Relaxed surfaces of MgHf3Ag2Se8 (R-3m)

Miller indices refer to the conventional cell with roughly a = 7.9 Å, c = 19.4 Å. A slab's termination, or an adsorbate's site, needn't be the most stable one. Unless it was free, the lattice is the bulk crystal's, which may come from another functional.

A (0001) slab with CO added as an adsorbate (Ag8CHf12Mg4OSe32), relaxed in r2SCAN with the first 29 atoms held:
58
Lattice="7.8793 0 0 0 13.6474 0 0 0 28.024" pbc="T T F"
Mg 0 13.603 6.968
Se 3.94 4.808 7.796
Se 2.131 7.953 7.834
Se 5.748 7.953 7.834
Se 0 4.554 7.895
Se 1.935 1.09 7.989
Se 5.944 1.09 7.989
Se 0 11.372 8.043
Se 3.94 11.426 7.98
Ag 3.94 2.613 9.137
Ag 0 8.694 9.133
Hf 2.004 5.787 9.262
Hf 5.875 5.787 9.262
Hf 3.94 9.07 9.332
Hf 0 2.396 9.484
Hf 2.008 12.458 9.549
Hf 5.871 12.458 9.549
Se 0 0.04 10.948
Se 3.94 6.834 10.883
Se 1.823 3.56 10.987
Se 6.056 3.56 10.987
Se 0 6.595 11
Se 2.128 10.301 11.038
Se 5.752 10.301 11.038
Se 3.94 13.504 11.06
Ag 3.94 2.334 11.973
Ag 0 9.038 12.007
Mg 0 4.569 12.761
Mg 3.94 11.353 12.762
Ag 3.936 6.878 13.517
Ag 7.854 13.592 13.552
Se 7.874 2.425 14.46
Se 1.806 5.621 14.493
Se 6.065 5.615 14.479
Se 3.914 9.324 14.523
Se 2.103 12.359 14.528
Se 5.744 12.359 14.54
Se 3.925 2.233 14.575
Se 7.859 9.085 14.641
Hf 1.923 3.457 15.981
Hf 5.93 3.46 15.978
Hf 3.915 13.533 16.042
Hf 7.867 6.849 16.189
Hf 1.907 10.143 16.263
Hf 5.914 10.128 16.255
Ag 3.913 7.222 16.388
Ag 0.034 13.303 16.38
Se 2.004 1.191 17.547
Se 5.88 1.17 17.501
Se 3.936 4.546 17.473
Se 7.868 4.494 17.548
Se 3.916 11.367 17.63
Se 1.789 7.973 17.692
Se 6.049 7.961 17.684
Se 7.849 11.111 17.728
Mg 3.948 2.319 18.595
C 4.717 2.084 20.742
O 5.274 1.901 21.698
